Relaxed structures from a DFT study of Co at the coincidence interface of Cu(111) with O-terminated α-quartz SiO2(0001)

They can include metastable forms and reference structures, such as a clean host or a free molecule. Learned potentials proposed many of the starting structures, and made any amorphous part.

A periodic cell (CoCu86O36Si15, net moment 1.9 μB), relaxed in r2SCAN with the first 21 atoms held:
138
Lattice="7.585 4.3792 0 -7.585 4.3792 0 0.9284 1.6236 25.1475" pbc="T T T"
Si -5.202 5.273 21.644
Si -0.145 5.273 21.644
Si 4.911 5.273 21.644
O -0.626 3.957 22.442
O 4.431 3.957 22.442
O 1.903 8.336 22.442
O -5.014 6.44 22.781
O 0.042 6.44 22.781
O 5.099 6.44 22.781
Cu -2.304 3.803 23.806
Cu 2.752 3.803 23.806
Cu 0.224 8.182 23.806
Cu 0.218 3.717 24.172
Cu -6.228 5.935 24.248
Cu -3.625 5.899 24.156
Cu -1.172 5.935 24.248
Cu 1.432 5.899 24.156
Cu 3.885 5.936 24.248
Cu 6.489 5.899 24.156
Cu -2.31 8.096 24.172
Cu 2.747 8.097 24.172
Cu -2.051 1.405 1.008
Cu 0.506 1.423 1.022
Cu -3.322 3.567 0.989
Cu 1.735 3.566 0.989
Cu -4.579 5.785 1.009
Cu -2.022 5.802 1.022
Cu 0.477 5.785 1.008
Cu 3.035 5.803 1.022
Cu -0.793 7.946 0.989
Cu -5.831 3.578 1.075
Cu -0.774 3.579 1.074
Cu 4.282 3.579 1.074
Cu -2.056 2.865 3.087
Cu 0.491 2.866 3.108
Cu 3.001 2.865 3.09
Cu -5.836 5.059 3.089
Cu -3.309 5.052 3.076
Cu -0.78 5.059 3.09
Cu 1.746 5.052 3.073
Cu 4.277 5.059 3.089
Cu 6.803 5.052 3.075
Cu -2.037 7.245 3.106
Cu 0.472 7.244 3.09
Cu 3.019 7.245 3.108
Cu -0.791 2.139 5.146
Cu -2.052 4.329 5.148
Cu 3.004 4.331 5.148
Cu -3.318 6.519 5.146
Cu 1.738 6.517 5.146
Cu 0.476 8.71 5.147
Cu 1.746 2.14 5.164
Cu -4.576 4.333 5.159
Cu 0.48 4.333 5.159
Cu 5.536 4.333 5.159
Cu -0.783 6.519 5.165
Cu 4.275 6.52 5.165
Cu 0.47 1.413 7.203
Cu -3.315 3.609 7.237
Cu -0.795 3.603 7.205
Cu 1.743 3.606 7.236
Cu 4.262 3.603 7.205
Cu -4.581 5.796 7.239
Cu -2.057 5.792 7.203
Cu 0.475 5.794 7.238
Cu 2.999 5.791 7.204
Cu 5.531 5.796 7.238
Cu -0.784 7.987 7.233
Cu 1.733 7.982 7.205
Cu -2.073 7.249 9.245
Cu -2.04 2.884 9.323
Cu 0.456 2.868 9.252
Cu 3.017 2.883 9.326
Co -5.876 5.053 9.271
Cu -3.308 5.083 9.322
Cu -0.823 5.051 9.261
Cu 1.75 5.081 9.318
Cu 4.233 5.052 9.261
Cu 6.806 5.082 9.318
Cu 0.488 7.262 9.321
Cu 2.981 7.25 9.251
Cu 1.712 2.114 11.236
Cu -4.626 4.347 11.235
Cu 0.425 4.349 11.222
Cu 5.483 4.346 11.219
Cu -0.818 6.491 11.221
Cu 4.241 6.488 11.224
Cu -0.806 2.15 11.45
Cu -2.088 4.316 11.437
Cu 2.966 4.319 11.437
Cu 1.721 6.532 11.449
Cu 0.447 8.701 11.438
Cu -3.335 6.531 11.453
Cu 1.043 3.243 13.314
Cu -1.483 7.619 13.306
Cu 3.586 7.614 13.314
O -2.437 4.15 13.428
O 2.612 4.146 13.428
O 0.084 8.524 13.427
O -0.509 2.308 13.481
O -3.039 6.689 13.482
O 2.026 6.689 13.478
Si -2.661 5.416 14.407
Si 2.396 5.415 14.406
Si 7.451 5.412 14.405
O 1.24 1.397 15.197
O -1.29 5.782 15.201
O 3.769 5.777 15.198
O -3.823 5.05 15.476
O 1.232 5.055 15.475
O 6.291 5.051 15.478
Si -5.21 5.321 16.258
Si -0.154 5.323 16.259
Si 4.904 5.321 16.259
O -0.601 3.941 16.956
O 4.455 3.941 16.958
O 1.926 8.32 16.958
O -5.021 6.504 17.332
O 0.036 6.504 17.336
O 5.092 6.505 17.333
Si -1.552 3.225 18.056
Si 3.503 3.224 18.056
Si 0.976 7.603 18.057
O -2.505 4.336 18.73
O 2.551 4.335 18.731
O 0.023 8.715 18.732
O -0.611 2.497 19.142
O -3.141 6.876 19.143
O 1.917 6.876 19.144
Si -2.664 5.5 19.849
Si 2.392 5.5 19.848
Si 7.449 5.501 19.849
O -6.291 5.757 20.544
O -1.234 5.757 20.544
O 3.823 5.756 20.544
O -3.772 5.028 20.917
O 1.285 5.028 20.918
O 6.341 5.029 20.918

A periodic cell (CoCu86O36Si15, net moment 1.9 μB), relaxed in r2SCAN with the first 21 atoms held:
138
Lattice="7.585 4.3792 0 -7.585 4.3792 0 0.9284 1.6236 25.1475" pbc="T T T"
Si -5.202 5.273 21.644
Si -0.145 5.273 21.644
Si 4.911 5.273 21.644
O -0.626 3.957 22.442
O 4.431 3.957 22.442
O 1.903 8.336 22.442
O -5.014 6.44 22.781
O 0.042 6.44 22.781
O 5.099 6.44 22.781
Cu -2.304 3.803 23.806
Cu 2.752 3.803 23.806
Cu 0.224 8.182 23.806
Cu 0.218 3.717 24.172
Cu -6.228 5.935 24.248
Cu -3.625 5.899 24.156
Cu -1.172 5.935 24.248
Cu 1.432 5.899 24.156
Cu 3.885 5.936 24.248
Cu 6.489 5.899 24.156
Cu -2.31 8.096 24.172
Cu 2.747 8.097 24.172
Cu -2.05 1.404 1.008
Cu 0.506 1.422 1.021
Cu -3.321 3.566 0.989
Cu 1.735 3.565 0.988
Cu -4.579 5.784 1.008
Cu -2.022 5.801 1.022
Cu 0.477 5.784 1.007
Cu 3.035 5.802 1.022
Cu -0.793 7.944 0.989
Cu -5.831 3.577 1.074
Cu -0.774 3.578 1.074
Cu 4.282 3.578 1.074
Cu -2.055 2.863 3.088
Cu 0.492 2.863 3.107
Cu 3.001 2.862 3.089
Cu -3.309 5.05 3.075
Cu 1.747 5.05 3.073
Cu 6.804 5.049 3.075
Cu -5.836 5.058 3.087
Cu -0.779 5.057 3.089
Cu 4.278 5.057 3.089
Cu -2.037 7.242 3.106
Cu 0.473 7.242 3.089
Cu 3.02 7.243 3.107
Cu -0.789 2.135 5.145
Cu -2.051 4.327 5.146
Cu 3.005 4.328 5.147
Cu -3.318 6.515 5.146
Cu 1.739 6.514 5.146
Cu 0.477 8.707 5.147
Cu 1.747 2.136 5.165
Cu -4.577 4.331 5.158
Cu 0.481 4.331 5.158
Cu 5.537 4.329 5.158
Cu -0.782 6.516 5.165
Cu 4.275 6.516 5.163
Cu 0.47 1.41 7.206
Cu -3.314 3.605 7.23
Cu -0.793 3.6 7.204
Cu 1.747 3.605 7.232
Cu 4.263 3.598 7.205
Cu -4.581 5.793 7.239
Cu -2.057 5.786 7.205
Cu 0.479 5.793 7.238
Cu 3.002 5.789 7.205
Cu 5.534 5.791 7.237
Cu -0.783 7.981 7.232
Cu 1.733 7.979 7.204
Cu 0.459 2.866 9.246
Cu -2.073 7.244 9.245
Cu 2.985 7.245 9.248
Co -2.038 2.878 9.323
Cu 3.018 2.88 9.325
Cu -5.879 5.048 9.261
Cu 4.235 5.048 9.263
Cu -3.304 5.079 9.323
Cu -0.82 5.051 9.258
Cu 1.752 5.079 9.321
Cu 6.809 5.075 9.32
Cu 0.49 7.259 9.324
Cu 1.704 2.101 11.224
Cu -4.637 4.338 11.219
Cu 0.418 4.336 11.218
Cu 5.477 4.338 11.219
Cu -0.825 6.481 11.222
Cu 4.229 6.48 11.233
Cu -2.101 4.3 11.446
Cu 2.956 4.306 11.437
Cu 0.431 8.687 11.438
Cu -0.822 2.146 11.461
Cu -3.343 6.523 11.456
Cu 1.711 6.522 11.456
Cu 1.054 3.238 13.309
Cu -1.48 7.616 13.308
Cu 3.574 7.622 13.315
O -2.441 4.147 13.44
O 2.618 4.147 13.43
O 0.086 8.524 13.43
O -0.502 2.307 13.481
O -3.037 6.687 13.48
O 2.02 6.688 13.48
Si -2.661 5.417 14.412
Si 2.396 5.415 14.407
Si 7.453 5.412 14.409
O 1.24 1.396 15.202
O -1.288 5.786 15.202
O 3.766 5.781 15.202
O -3.821 5.058 15.486
O 1.232 5.052 15.476
O 6.289 5.053 15.478
Si -5.21 5.323 16.264
Si -0.153 5.323 16.26
Si 4.903 5.322 16.26
O -0.604 3.942 16.956
O 4.454 3.941 16.958
O 1.93 8.32 16.962
O -5.025 6.506 17.339
O 0.039 6.503 17.337
O 5.092 6.504 17.336
Si -1.553 3.226 18.057
Si 3.503 3.226 18.058
Si 0.976 7.605 18.06
O -2.506 4.337 18.731
O 2.551 4.339 18.731
O 0.022 8.716 18.73
O -0.611 2.499 19.144
O -3.141 6.878 19.145
O 1.915 6.879 19.149
Si -2.664 5.501 19.849
Si 7.449 5.502 19.849
Si 2.392 5.502 19.851
O -6.291 5.757 20.544
O -1.233 5.757 20.544
O 3.823 5.758 20.545
O -3.772 5.029 20.918
O 1.285 5.027 20.92
O 6.341 5.029 20.918

A periodic cell (CoCu86O36Si15, net moment 1.9 μB), relaxed in r2SCAN with the first 21 atoms held:
138
Lattice="7.585 4.3792 0 -7.585 4.3792 0 0.9284 1.6236 25.1475" pbc="T T T"
Si -5.202 5.273 21.644
Si -0.145 5.273 21.644
Si 4.911 5.273 21.644
O -0.626 3.957 22.442
O 4.431 3.957 22.442
O 1.903 8.336 22.442
O -5.014 6.44 22.781
O 0.042 6.44 22.781
O 5.099 6.44 22.781
Cu -2.304 3.803 23.806
Cu 2.752 3.803 23.806
Cu 0.224 8.182 23.806
Cu 0.218 3.717 24.172
Cu -6.228 5.935 24.248
Cu -3.625 5.899 24.156
Cu -1.172 5.935 24.248
Cu 1.432 5.899 24.156
Cu 3.885 5.936 24.248
Cu 6.489 5.899 24.156
Cu -2.31 8.096 24.172
Cu 2.747 8.097 24.172
Cu -2.052 1.405 1.008
Cu 0.506 1.423 1.022
Cu -3.322 3.566 0.989
Cu 1.734 3.566 0.989
Cu -4.579 5.784 1.008
Cu -2.023 5.802 1.022
Cu 0.477 5.784 1.008
Cu 3.034 5.802 1.022
Cu -0.794 7.945 0.989
Cu -5.832 3.578 1.074
Cu -0.775 3.578 1.074
Cu 4.282 3.578 1.074
Cu -2.057 2.864 3.088
Cu 0.49 2.865 3.107
Cu 3 2.864 3.087
Cu -5.837 5.059 3.089
Cu -3.311 5.051 3.075
Cu -0.781 5.058 3.087
Cu 1.746 5.051 3.075
Cu 4.276 5.059 3.089
Cu 6.802 5.051 3.074
Cu -2.038 7.244 3.107
Cu 0.472 7.243 3.089
Cu 3.018 7.244 3.106
Cu -0.792 2.138 5.145
Cu -2.054 4.329 5.147
Cu 3.003 4.329 5.147
Cu -3.32 6.517 5.146
Cu 1.737 6.516 5.146
Cu 0.475 8.708 5.145
Cu 1.745 2.139 5.163
Cu -4.579 4.332 5.159
Cu 0.478 4.332 5.159
Cu 5.534 4.332 5.158
Cu -0.784 6.516 5.163
Cu 4.272 6.518 5.164
Cu 0.469 1.411 7.201
Cu -3.317 3.607 7.231
Cu -0.797 3.6 7.207
Cu 1.743 3.607 7.232
Cu 4.261 3.603 7.207
Cu -4.58 5.796 7.238
Cu -2.06 5.789 7.203
Cu 0.474 5.793 7.239
Cu 2.996 5.791 7.203
Cu 5.53 5.795 7.238
Cu -0.786 7.983 7.23
Cu 1.729 7.981 7.206
Cu 0.454 2.87 9.245
Cu -2.075 7.248 9.248
Cu 2.979 7.247 9.245
Cu -2.045 2.885 9.324
Cu 3.015 2.882 9.325
Cu 4.23 5.05 9.264
Cu -5.879 5.051 9.258
Cu -3.309 5.081 9.32
Cu -0.826 5.05 9.261
Cu 1.747 5.08 9.321
Co 6.801 5.081 9.321
Cu 0.487 7.262 9.326
Cu 1.698 2.103 11.22
Cu -4.641 4.339 11.219
Cu 0.414 4.339 11.222
Cu 5.47 4.337 11.232
Cu -0.828 6.484 11.221
Cu 4.229 6.484 11.221
Cu -2.101 4.31 11.437
Cu 2.951 4.308 11.438
Cu 0.42 8.69 11.447
Cu -0.819 2.136 11.464
Cu -3.348 6.521 11.458
Cu 1.711 6.523 11.455
Cu 1.049 3.236 13.309
Cu -1.471 7.613 13.315
Cu 3.575 7.616 13.307
O -2.443 4.143 13.43
O 2.617 4.142 13.431
O 0.095 8.523 13.444
O -0.507 2.307 13.487
O -3.03 6.685 13.482
O 2.021 6.682 13.48
Si -2.66 5.41 14.408
Si 2.398 5.411 14.408
Si 7.455 5.415 14.415
O 1.241 1.407 15.207
O -1.287 5.771 15.202
O 3.77 5.777 15.199
O -3.823 5.051 15.478
O 1.236 5.052 15.481
O 6.293 5.053 15.486
Si -5.208 5.321 16.263
Si -0.151 5.319 16.263
Si 4.904 5.322 16.263
O -0.597 3.938 16.962
O 4.455 3.942 16.962
O 1.926 8.318 16.958
O -5.015 6.5 17.341
O 0.034 6.504 17.336
O 5.089 6.507 17.337
Si -1.554 3.226 18.059
Si 3.504 3.226 18.061
Si 0.974 7.604 18.058
O -2.506 4.341 18.729
O 2.548 4.336 18.731
O 0.022 8.717 18.73
O -0.617 2.498 19.149
O 1.915 6.878 19.145
O -3.138 6.883 19.15
Si -2.664 5.503 19.849
Si 2.391 5.501 19.849
Si 7.448 5.5 19.85
O -6.291 5.757 20.545
O -1.233 5.757 20.544
O 3.823 5.756 20.543
O -3.772 5.029 20.918
O 1.285 5.028 20.919
O 6.341 5.026 20.92

A periodic cell (CoCu86O36Si15, net moment 1.9 μB), relaxed in r2SCAN with the first 21 atoms held:
138
Lattice="7.585 4.3792 0 -7.585 4.3792 0 0.9284 1.6236 25.1475" pbc="T T T"
Si -5.202 5.273 21.644
Si -0.145 5.273 21.644
Si 4.911 5.273 21.644
O -0.626 3.957 22.442
O 4.431 3.957 22.442
O 1.903 8.336 22.442
O -5.014 6.44 22.781
O 0.042 6.44 22.781
O 5.099 6.44 22.781
Cu -2.304 3.803 23.806
Cu 2.752 3.803 23.806
Cu 0.224 8.182 23.806
Cu 0.218 3.717 24.172
Cu -6.228 5.935 24.248
Cu -3.625 5.899 24.156
Cu -1.172 5.935 24.248
Cu 1.432 5.899 24.156
Cu 3.885 5.936 24.248
Cu 6.489 5.899 24.156
Cu -2.31 8.096 24.172
Cu 2.747 8.097 24.172
Cu -2.052 1.406 1.008
Cu 0.506 1.423 1.022
Cu -3.322 3.567 0.989
Cu 1.734 3.567 0.989
Cu -4.58 5.784 1.008
Cu -2.023 5.802 1.022
Cu 0.477 5.785 1.008
Cu 3.034 5.802 1.022
Cu -0.794 7.945 0.989
Cu -5.832 3.579 1.075
Cu -0.775 3.578 1.074
Cu 4.282 3.579 1.074
Cu -2.057 2.865 3.089
Cu 0.489 2.866 3.108
Cu 2.999 2.864 3.088
Cu -5.838 5.059 3.089
Cu -3.311 5.052 3.075
Cu -0.781 5.06 3.088
Cu 1.745 5.052 3.075
Cu 4.275 5.059 3.09
Cu 6.801 5.052 3.074
Cu -2.039 7.245 3.108
Cu 0.47 7.244 3.089
Cu 3.018 7.245 3.107
Cu -0.793 2.138 5.147
Cu -2.054 4.331 5.146
Cu 3.002 4.329 5.146
Cu -3.321 6.518 5.147
Cu 1.735 6.517 5.146
Cu 0.473 8.71 5.146
Cu 1.744 2.139 5.165
Cu -4.58 4.333 5.159
Cu 0.477 4.333 5.16
Cu 5.534 4.333 5.16
Cu -0.785 6.518 5.165
Cu 4.273 6.518 5.163
Cu 0.465 1.413 7.204
Cu -3.316 3.608 7.231
Cu -0.798 3.604 7.206
Cu 1.74 3.605 7.232
Cu 4.258 3.601 7.206
Cu -4.584 5.793 7.242
Cu -2.06 5.792 7.204
Cu 0.474 5.796 7.241
Cu 2.996 5.791 7.202
Cu 5.527 5.797 7.242
Cu -0.79 7.988 7.232
Cu 1.728 7.983 7.205
Cu 0.45 2.871 9.248
Cu -2.078 7.25 9.248
Cu -2.045 2.885 9.326
Cu 3.014 2.884 9.324
Cu -5.885 5.053 9.265
Cu -3.311 5.082 9.322
Cu -0.827 5.053 9.262
Cu 1.744 5.08 9.318
Cu 4.229 5.053 9.265
Cu 6.801 5.085 9.319
Co 2.977 7.25 9.255
Cu 0.481 7.264 9.323
Cu 1.706 2.116 11.224
Cu 0.421 4.349 11.223
Cu 5.481 4.346 11.222
Cu -4.634 4.354 11.232
Cu -0.822 6.489 11.225
Cu 4.24 6.489 11.235
Cu -2.097 4.317 11.436
Cu 2.96 4.321 11.434
Cu 0.435 8.696 11.432
Cu -0.809 2.153 11.458
Cu -3.339 6.535 11.459
Cu 1.724 6.537 11.462
Cu 1.049 3.244 13.31
Cu -1.479 7.621 13.31
Cu 3.57 7.621 13.319
O -2.445 4.147 13.428
O 2.617 4.15 13.425
O 0.086 8.532 13.423
O -0.507 2.314 13.486
O -3.034 6.689 13.486
O 2.013 6.69 13.496
Si -2.656 5.414 14.409
Si 2.398 5.412 14.411
Si 7.456 5.417 14.407
O 1.248 1.396 15.195
O -1.278 5.775 15.193
O 3.774 5.773 15.198
O 1.242 5.041 15.486
O -3.813 5.055 15.486
O 6.298 5.052 15.481
Si -5.205 5.323 16.26
Si -0.148 5.319 16.26
Si 4.909 5.319 16.261
O -0.602 3.942 16.96
O 4.46 3.939 16.96
O 1.931 8.322 16.96
O -5.022 6.507 17.334
O 0.039 6.505 17.331
O 5.094 6.503 17.335
Si -1.553 3.224 18.058
Si 3.505 3.225 18.057
Si 0.977 7.605 18.056
O -2.507 4.334 18.733
O 2.553 4.338 18.731
O 0.022 8.715 18.73
O -0.612 2.497 19.145
O -3.141 6.875 19.145
O 1.916 6.877 19.145
Si -2.665 5.5 19.85
Si 2.392 5.501 19.849
Si 7.448 5.5 19.849
O -6.291 5.756 20.544
O -1.233 5.756 20.544
O 3.823 5.758 20.545
O -3.771 5.028 20.92
O 1.285 5.028 20.918
O 6.341 5.027 20.918

A periodic cell (CoCu86O36Si15, net moment 2.2 μB), relaxed in r2SCAN with the first 21 atoms held:
138
Lattice="7.585 4.3792 0 -7.585 4.3792 0 0.9284 1.6236 25.1475" pbc="T T T"
Si -5.202 5.273 21.644
Si -0.145 5.273 21.644
Si 4.911 5.273 21.644
O -0.626 3.957 22.442
O 4.431 3.957 22.442
O 1.903 8.336 22.442
O -5.014 6.44 22.781
O 0.042 6.44 22.781
O 5.099 6.44 22.781
Cu -2.304 3.803 23.806
Cu 2.752 3.803 23.806
Cu 0.224 8.182 23.806
Cu 0.218 3.717 24.172
Cu -6.228 5.935 24.248
Cu -3.625 5.899 24.156
Cu -1.172 5.935 24.248
Cu 1.432 5.899 24.156
Cu 3.885 5.936 24.248
Cu 6.489 5.899 24.156
Cu -2.31 8.096 24.172
Cu 2.747 8.097 24.172
Cu -2.051 1.407 1.006
Cu 0.507 1.425 1.02
Cu -3.322 3.568 0.988
Cu 1.735 3.568 0.988
Cu -4.58 5.786 1.006
Cu -2.022 5.804 1.02
Cu 0.477 5.786 1.006
Cu 3.034 5.804 1.02
Cu -0.794 7.947 0.988
Cu -5.831 3.58 1.073
Cu -0.775 3.58 1.073
Cu 4.282 3.58 1.072
Cu -2.057 2.867 3.086
Cu 0.49 2.869 3.104
Cu 3 2.868 3.085
Cu -5.837 5.062 3.087
Cu -3.311 5.055 3.071
Cu -0.78 5.062 3.086
Cu 1.745 5.055 3.072
Cu 4.276 5.062 3.086
Cu 6.803 5.055 3.071
Cu -2.038 7.247 3.104
Cu 0.471 7.247 3.085
Cu 3.018 7.248 3.104
Cu -0.79 2.142 5.141
Cu -2.053 4.333 5.142
Cu 3.003 4.335 5.142
Cu -3.319 6.521 5.142
Cu 1.737 6.522 5.141
Cu 0.476 8.714 5.142
Cu 1.747 2.144 5.16
Cu -4.576 4.337 5.155
Cu 0.479 4.336 5.155
Cu 5.536 4.337 5.153
Cu -0.783 6.522 5.16
Cu 4.273 6.523 5.161
Cu 0.473 1.419 7.196
Cu -3.314 3.612 7.231
Cu -0.796 3.606 7.2
Cu 1.743 3.614 7.23
Cu 4.259 3.609 7.195
Cu -4.58 5.801 7.236
Cu -2.059 5.795 7.196
Cu 0.475 5.8 7.232
Cu 2.995 5.799 7.196
Cu 5.532 5.802 7.23
Cu -0.784 7.992 7.224
Cu 1.733 7.988 7.2
Cu 0.454 2.877 9.242
Cu 4.229 5.064 9.245
Cu -2.074 7.257 9.228
Cu 2.98 7.257 9.243
Cu -2.04 2.889 9.322
Cu 3.017 2.894 9.316
Cu -5.881 5.059 9.254
Cu -3.306 5.089 9.315
Cu -0.824 5.056 9.251
Cu 1.748 5.091 9.318
Cu 6.808 5.092 9.302
Cu 0.487 7.268 9.313
Cu 1.707 2.114 11.216
Cu -4.64 4.355 11.216
Cu 0.419 4.351 11.216
Cu 5.472 4.364 11.192
Cu -0.827 6.489 11.209
Cu 4.228 6.497 11.217
Cu -2.102 4.32 11.432
Cu 2.959 4.322 11.43
Cu -3.34 6.54 11.443
Cu 0.427 8.698 11.424
Cu -0.808 2.159 11.453
Cu 1.713 6.538 11.459
Co -1.524 7.643 13.244
Cu 1.064 3.248 13.302
Cu 3.558 7.628 13.304
O -2.453 4.147 13.429
O 2.631 4.156 13.429
O 0.039 8.525 13.448
O -0.488 2.315 13.495
O -3.02 6.687 13.542
O 2.005 6.694 13.502
Si -2.637 5.389 14.44
Si 2.41 5.418 14.414
Si 7.464 5.428 14.429
O -6.307 5.75 15.186
O -1.249 5.746 15.199
O 3.794 5.784 15.188
O -3.786 5.038 15.524
O 1.273 5.041 15.509
O 6.316 5.077 15.515
Si -5.189 5.314 16.275
Si -0.122 5.306 16.276
Si 4.911 5.335 16.27
O -0.579 3.929 16.976
O 4.458 3.951 16.961
O 1.936 8.32 16.977
O -5.019 6.512 17.335
O 0.045 6.5 17.342
O 5.082 6.519 17.346
Si -1.552 3.23 18.068
Si 3.504 3.234 18.058
Si 0.975 7.605 18.069
O 2.548 4.346 18.727
O -2.5 4.353 18.727
O 0.017 8.719 18.73
O -3.142 6.888 19.149
O -0.623 2.498 19.162
O 1.911 6.884 19.163
Si -2.664 5.511 19.851
Si 2.391 5.503 19.854
Si 7.446 5.499 19.855
O -6.29 5.755 20.543
O -1.232 5.763 20.545
O 3.825 5.756 20.542
O -3.772 5.032 20.916
O 1.286 5.023 20.921
O 6.343 5.021 20.924

A periodic cell (CoCu86O36Si15, net moment 2.1 μB), relaxed in r2SCAN with the first 21 atoms held:
138
Lattice="7.585 4.3792 0 -7.585 4.3792 0 0.9284 1.6236 25.1475" pbc="T T T"
Si -5.202 5.273 21.644
Si -0.145 5.273 21.644
Si 4.911 5.273 21.644
O -0.626 3.957 22.442
O 4.431 3.957 22.442
O 1.903 8.336 22.442
O -5.014 6.44 22.781
O 0.042 6.44 22.781
O 5.099 6.44 22.781
Cu -2.304 3.803 23.806
Cu 2.752 3.803 23.806
Cu 0.224 8.182 23.806
Cu 0.218 3.717 24.172
Cu -6.228 5.935 24.248
Cu -3.625 5.899 24.156
Cu -1.172 5.935 24.248
Cu 1.432 5.899 24.156
Cu 3.885 5.936 24.248
Cu 6.489 5.899 24.156
Cu -2.31 8.096 24.172
Cu 2.747 8.097 24.172
Cu -2.051 1.404 1.008
Cu 0.506 1.422 1.021
Cu -3.322 3.565 0.988
Cu 1.735 3.565 0.988
Cu -4.579 5.783 1.008
Cu -2.022 5.801 1.022
Cu 0.478 5.784 1.007
Cu 3.035 5.801 1.022
Cu -0.793 7.944 0.988
Cu -5.831 3.577 1.074
Cu -0.774 3.578 1.074
Cu 4.282 3.577 1.073
Cu -2.056 2.863 3.087
Cu 0.49 2.863 3.106
Cu 3.001 2.862 3.087
Cu -3.31 5.049 3.074
Cu 1.747 5.049 3.073
Cu 6.803 5.049 3.075
Cu -5.836 5.056 3.088
Cu -0.78 5.058 3.088
Cu 4.277 5.056 3.089
Cu -2.038 7.243 3.106
Cu 0.472 7.242 3.088
Cu 3.019 7.242 3.107
Cu -0.791 2.135 5.145
Cu -2.051 4.327 5.146
Cu 3.004 4.326 5.145
Cu -3.318 6.515 5.143
Cu 1.738 6.513 5.143
Cu 0.476 8.705 5.146
Cu 1.746 2.135 5.161
Cu -4.576 4.329 5.158
Cu 0.48 4.329 5.157
Cu 5.537 4.33 5.16
Cu -0.782 6.516 5.165
Cu 4.276 6.515 5.164
Cu 0.469 1.409 7.198
Cu -3.312 3.602 7.232
Cu -0.796 3.597 7.203
Cu 1.744 3.6 7.23
Cu 4.261 3.599 7.203
Cu -4.579 5.792 7.234
Cu -2.06 5.789 7.201
Cu 0.475 5.79 7.237
Cu 2.998 5.787 7.199
Cu 5.535 5.79 7.245
Cu -0.784 7.983 7.236
Cu 1.733 7.976 7.2
Cu 0.45 2.862 9.242
Cu -5.879 5.048 9.246
Cu -2.075 7.247 9.244
Cu 2.98 7.244 9.241
Cu -2.041 2.877 9.327
Cu 3.015 2.876 9.324
Cu -0.829 5.047 9.252
Cu 4.229 5.05 9.255
Cu -3.311 5.077 9.321
Cu 1.746 5.07 9.31
Cu 6.821 5.075 9.337
Cu 0.491 7.258 9.328
Cu 1.684 2.089 11.218
Cu -4.652 4.333 11.217
Cu 0.41 4.333 11.21
Cu 5.465 4.345 11.213
Cu -0.834 6.473 11.217
Cu 4.223 6.481 11.221
Cu -2.112 4.314 11.433
Cu 2.951 4.298 11.429
Cu 1.716 6.502 11.443
Cu -0.831 2.156 11.473
Cu -3.351 6.526 11.457
Co 0.402 8.663 11.508
Cu 1.035 3.25 13.302
Cu -1.457 7.637 13.301
Cu 3.559 7.625 13.307
O 2.609 4.145 13.423
O -2.465 4.163 13.423
O 0.11 8.573 13.441
O -0.531 2.34 13.517
O -3.019 6.712 13.483
O 2.006 6.684 13.479
Si -2.664 5.431 14.405
Si 2.391 5.411 14.403
Si 7.445 5.452 14.437
O 1.228 1.424 15.234
O -1.285 5.776 15.195
O 3.765 5.778 15.193
O 1.236 5.048 15.481
O 6.282 5.042 15.484
O -3.829 5.078 15.477
Si -5.209 5.329 16.273
Si -0.153 5.32 16.259
Si 4.893 5.322 16.261
O -0.603 3.94 16.958
O 4.445 3.942 16.96
O 1.931 8.317 16.955
O 0.037 6.504 17.332
O 5.086 6.508 17.332
O -5.019 6.496 17.363
Si -1.557 3.226 18.057
Si 3.504 3.227 18.069
Si 0.976 7.604 18.055
O -2.508 4.341 18.728
O 2.549 4.338 18.737
O 0.025 8.718 18.727
O -0.618 2.497 19.143
O 1.915 6.879 19.145
O -3.131 6.886 19.153
Si -2.663 5.503 19.849
Si 7.448 5.5 19.848
Si 2.392 5.505 19.853
O -6.292 5.757 20.545
O -1.231 5.755 20.542
O 3.824 5.761 20.545
O -3.773 5.029 20.916
O 1.287 5.03 20.922
O 6.34 5.026 20.916
